Relaxed structures: Fm-3m RbCl(100) on Pbam Ca2SnO4(101)

6 cells of RbCl(100) on 2 of Ca2SnO4(101), with [001] along [10-1]; the film is strained by +0.9% and −1.5% in the plane and +0.3% along its normal. The learned potential PET-MAD placed the film on the substrate, for up to three pairs of terminations. DFT then relaxed up to 6 Å on each side of the interface, with the rest of the substrate held and the rest of the film rigid, and the same atoms of each slab alone.

The interface (52 Ca, 36 Cl, 104 O, 36 Rb and 26 Sn atoms), relaxed in r2SCAN+rVV10:
254
Lattice="6.612 0 0 0 19.3608 0 0 0 50.4" pbc="T T F"
O 5.605 3.101 7.006
O 1.818 4.417 7.005
O 5.605 12.781 7.006
O 1.818 14.097 7.005
Ca 2.651 6.386 7.228
Ca 2.651 16.066 7.228
Ca 3.397 2.906 7.458
Ca 3.397 12.586 7.458
Sn 6.514 4.737 7.559
Sn 6.514 14.417 7.559
O 0.427 6.706 7.666
O 0.427 16.387 7.666
O 4.245 0.355 8.169
O 4.538 5.499 8.158
O 4.245 10.035 8.169
O 4.538 15.18 8.158
O 1.658 1.763 8.448
O 1.658 11.444 8.448
Ca 5.302 7.932 8.568
Ca 5.302 17.612 8.568
Ca 6 1.692 8.806
Ca 6 11.372 8.806
Sn 2.438 0.045 9.019
Sn 2.438 9.726 9.019
O 2.933 7.764 9.073
O 2.933 17.444 9.073
O 0.106 4.415 9.596
O 0.433 9.137 9.595
O 0.106 14.095 9.596
O 0.433 18.818 9.595
O 4.084 3.009 9.763
O 4.084 12.689 9.763
Ca 1.092 6.633 10.03
Ca 1.092 16.314 10.03
Sn 4.742 4.872 10.197
Sn 4.742 14.553 10.197
Ca 1.826 3.113 10.391
Ca 1.826 12.794 10.391
O 5.438 6.75 10.602
O 5.438 16.43 10.602
O 2.655 0.42 11.021
O 2.827 5.352 10.993
O 2.655 10.101 11.021
O 2.827 15.032 10.993
O 0.004 1.847 11.199
O 0.004 11.528 11.199
Ca 3.619 7.895 11.453
Ca 3.619 17.576 11.453
Sn 0.641 9.668 11.651
Sn 0.641 19.348 11.651
Ca 4.364 1.798 11.79
Ca 4.364 11.479 11.79
O 1.336 7.797 12.033
O 1.336 17.478 12.033
O 5.097 4.365 12.267
O 5.097 14.045 12.267
O 5.326 9.205 12.398
O 5.326 18.886 12.398
O 2.471 2.97 12.654
O 2.471 12.65 12.654
Ca 6.111 6.599 12.844
Ca 6.111 16.279 12.844
Sn 3.155 4.84 13.043
Sn 3.155 14.521 13.043
Ca 0.199 3.082 13.242
Ca 0.199 12.762 13.242
O 3.838 6.711 13.431
O 3.838 16.391 13.431
O 0.983 0.475 13.688
O 0.983 10.156 13.688
O 1.212 5.316 13.818
O 1.212 14.996 13.818
O 4.97 1.871 14.075
O 4.97 11.551 14.075
Ca 1.997 7.922 14.264
Ca 1.997 17.602 14.264
Sn 5.653 0 14.463
Sn 5.653 9.68 14.463
Ca 2.697 1.759 14.662
Ca 2.697 11.439 14.662
O 6.336 7.81 14.852
O 6.336 17.49 14.852
O 3.482 4.365 15.108
O 3.482 14.045 15.108
O 3.711 9.205 15.238
O 3.711 18.886 15.238
O 0.856 2.97 15.495
O 0.856 12.65 15.495
Ca 4.495 6.599 15.685
Ca 4.495 16.279 15.685
Sn 1.54 4.84 15.883
Sn 1.54 14.521 15.883
Ca 5.196 3.082 16.082
Ca 5.196 12.762 16.082
O 2.223 6.711 16.272
O 2.223 16.391 16.272
O 5.98 0.475 16.529
O 5.98 10.156 16.529
O 6.209 5.316 16.659
O 6.209 14.996 16.659
O 3.355 1.871 16.916
O 3.355 11.551 16.916
Ca 0.382 7.922 17.105
Ca 0.382 17.602 17.105
Sn 4.038 0 17.304
Sn 4.038 9.68 17.304
Ca 1.082 1.759 17.503
Ca 1.082 11.439 17.503
O 4.721 7.81 17.692
O 4.721 17.49 17.692
O 1.867 4.365 17.949
O 1.867 14.045 17.949
O 2.096 9.205 18.079
O 2.096 18.886 18.079
O 5.853 2.97 18.336
O 5.853 12.65 18.336
Ca 2.88 6.599 18.525
Ca 2.88 16.279 18.525
Sn 6.536 4.84 18.724
Sn 6.536 14.521 18.724
Ca 3.58 3.082 18.923
Ca 3.58 12.762 18.923
O 0.608 6.711 19.113
O 0.608 16.391 19.113
O 4.365 0.475 19.369
O 4.365 10.156 19.369
O 4.617 5.314 19.491
O 4.619 14.993 19.484
O 1.739 1.882 19.745
O 1.734 11.561 19.742
Ca 5.347 7.893 19.957
Ca 5.338 17.559 19.968
Sn 2.428 0.009 20.113
Sn 2.439 9.698 20.121
Ca 6.078 1.784 20.304
Ca 6.05 11.453 20.328
O 3.092 7.837 20.555
O 3.049 17.512 20.587
O 0.287 4.331 20.763
O 0.431 9.251 20.768
O 0.243 14.005 20.783
O 0.416 18.941 20.811
O 4.272 2.945 21.152
O 4.245 12.579 21.178
Ca 1.28 6.584 21.355
Sn 4.995 4.821 21.536
Sn 4.951 14.471 21.537
Ca 1.2 16.191 21.486
Ca 1.994 3.061 21.762
Ca 1.957 12.682 21.75
O 5.645 6.685 21.977
O 2.992 14.922 22.02
O 5.545 16.375 22.008
O 2.658 0.552 22.159
O 3.031 5.302 22.175
O 2.631 10.227 22.196
O 0.168 1.944 22.748
O 0.107 11.573 22.718
Sn 0.653 0.009 22.794
Sn 0.631 9.617 22.772
Ca 3.728 7.949 22.893
Ca 3.648 17.709 22.864
Ca 4.428 1.764 23.137
O 1.447 7.903 23.308
Ca 4.381 11.418 23.292
O 1.433 17.739 23.541
O 5.274 4.258 23.563
O 5.439 9.267 23.61
O 5 13.871 23.592
O 5.407 18.999 23.58
Sn 3.047 14.593 24.035
O 1.081 15.034 23.995
O 2.772 2.981 24.061
Sn 3.332 4.921 24.172
O 2.546 12.637 24.187
Ca 6.4 6.657 24.272
Ca 6.129 16.6 24.265
Ca 0.288 13.072 24.509
Ca 0.514 3.247 24.677
O 1.432 5.223 24.796
O 4.136 6.617 24.772
O 3.882 16.2 24.793
Cl 5.317 11.523 26.392
Rb 2.214 17.535 26.52
Cl 1.37 1.549 26.849
Rb 4.526 8.284 26.797
Rb 2.021 11.124 26.816
Rb 4.69 1.189 26.981
Cl 5.329 4.286 26.959
Cl 1.124 8.094 27.1
Cl 1.416 14.211 27.144
Cl 5.688 17.57 27.103
Rb 4.726 14.598 27.2
Rb 2.035 5.049 27.398
Rb 1.606 1.379 30.172
Cl 4.911 1.389 30.244
Rb 5.049 4.611 30.237
Cl 4.799 7.866 30.177
Cl 1.832 11.101 30.172
Rb 5.133 11.085 30.187
Cl 1.953 17.54 30.186
Rb 1.512 7.891 30.297
Rb 1.68 14.346 30.309
Rb 5.232 17.539 30.283
Cl 4.986 14.282 30.353
Cl 1.715 4.627 30.451
Cl 1.72 1.397 33.542
Rb 5.026 1.397 33.542
Rb 1.72 4.623 33.542
Cl 5.026 4.623 33.542
Cl 1.72 7.85 33.542
Rb 5.026 7.85 33.542
Rb 1.72 11.077 33.542
Cl 5.026 11.077 33.542
Cl 1.72 14.304 33.542
Rb 5.026 14.304 33.542
Rb 1.72 17.531 33.542
Cl 5.026 17.531 33.542
Rb 1.72 1.397 36.83
Cl 5.026 1.397 36.83
Cl 1.72 4.623 36.83
Rb 5.026 4.623 36.83
Rb 1.72 7.85 36.83
Cl 5.026 7.85 36.83
Cl 1.72 11.077 36.83
Rb 5.026 11.077 36.83
Rb 1.72 14.304 36.83
Cl 5.026 14.304 36.83
Cl 1.72 17.531 36.83
Rb 5.026 17.531 36.83
Cl 1.725 1.405 40.129
Rb 5.037 1.404 40.117
Rb 1.73 4.631 40.117
Cl 5.031 4.631 40.129
Cl 1.725 7.858 40.129
Rb 5.037 7.858 40.117
Rb 1.73 11.084 40.117
Cl 5.031 11.085 40.129
Cl 1.725 14.312 40.129
Rb 5.037 14.311 40.117
Rb 1.73 17.538 40.117
Cl 5.031 17.539 40.129
Rb 1.721 1.401 43.378
Cl 5.026 1.403 43.381
Cl 1.72 4.629 43.381
Rb 5.027 4.628 43.378
Rb 1.721 7.855 43.378
Cl 5.026 7.856 43.381
Cl 1.72 11.083 43.381
Rb 5.027 11.082 43.378
Rb 1.721 14.308 43.378
Cl 5.026 14.31 43.381
Cl 1.72 17.537 43.381
Rb 5.027 17.535 43.378

The strained slab of Fm-3m RbCl(100) alone (36 Cl and 36 Rb atoms), relaxed in r2SCAN+rVV10:
72
Lattice="6.612 0 0 0 19.3608 0 0 0 30.24" pbc="T T F"
Cl 1.724 1.408 6.931
Rb 5.032 1.405 6.94
Rb 1.726 4.632 6.928
Cl 5.032 4.63 6.927
Cl 1.726 7.857 6.932
Rb 5.037 7.859 6.924
Rb 1.715 11.085 6.93
Cl 5.024 11.089 6.931
Cl 1.723 14.311 6.922
Rb 5.034 14.317 6.935
Rb 1.72 17.534 6.928
Cl 5.026 17.542 6.926
Rb 1.734 1.391 10.193
Cl 5.036 1.391 10.192
Cl 1.731 4.617 10.182
Rb 5.042 4.617 10.189
Rb 1.734 7.838 10.193
Cl 5.036 7.842 10.184
Cl 1.717 11.069 10.185
Rb 5.022 11.063 10.191
Rb 1.726 14.294 10.186
Cl 5.029 14.295 10.182
Cl 1.726 17.524 10.183
Rb 5.034 17.524 10.188
Cl 1.721 1.381 13.479
Rb 5.027 1.381 13.479
Rb 1.721 4.608 13.479
Cl 5.027 4.608 13.479
Cl 1.721 7.835 13.479
Rb 5.027 7.835 13.479
Rb 1.721 11.061 13.479
Cl 5.027 11.061 13.479
Cl 1.721 14.288 13.479
Rb 5.027 14.288 13.479
Rb 1.721 17.515 13.479
Cl 5.027 17.515 13.479
Rb 1.721 1.381 16.767
Cl 5.027 1.381 16.767
Cl 1.721 4.608 16.767
Rb 5.027 4.608 16.767
Rb 1.721 7.835 16.767
Cl 5.027 7.835 16.767
Cl 1.721 11.061 16.767
Rb 5.027 11.061 16.767
Rb 1.721 14.288 16.767
Cl 5.027 14.288 16.767
Cl 1.721 17.515 16.767
Rb 5.027 17.515 16.767
Cl 1.726 1.389 20.066
Rb 5.037 1.388 20.054
Rb 1.731 4.615 20.054
Cl 5.031 4.616 20.066
Cl 1.726 7.843 20.066
Rb 5.037 7.842 20.054
Rb 1.731 11.069 20.054
Cl 5.031 11.069 20.066
Cl 1.726 14.296 20.066
Rb 5.037 14.295 20.054
Rb 1.731 17.522 20.054
Cl 5.031 17.523 20.066
Rb 1.722 1.385 23.315
Cl 5.027 1.387 23.318
Cl 1.721 4.614 23.318
Rb 5.028 4.612 23.315
Rb 1.722 7.839 23.315
Cl 5.027 7.84 23.318
Cl 1.721 11.067 23.318
Rb 5.028 11.066 23.315
Rb 1.722 14.293 23.315
Cl 5.027 14.294 23.318
Cl 1.721 17.521 23.318
Rb 5.028 17.52 23.315
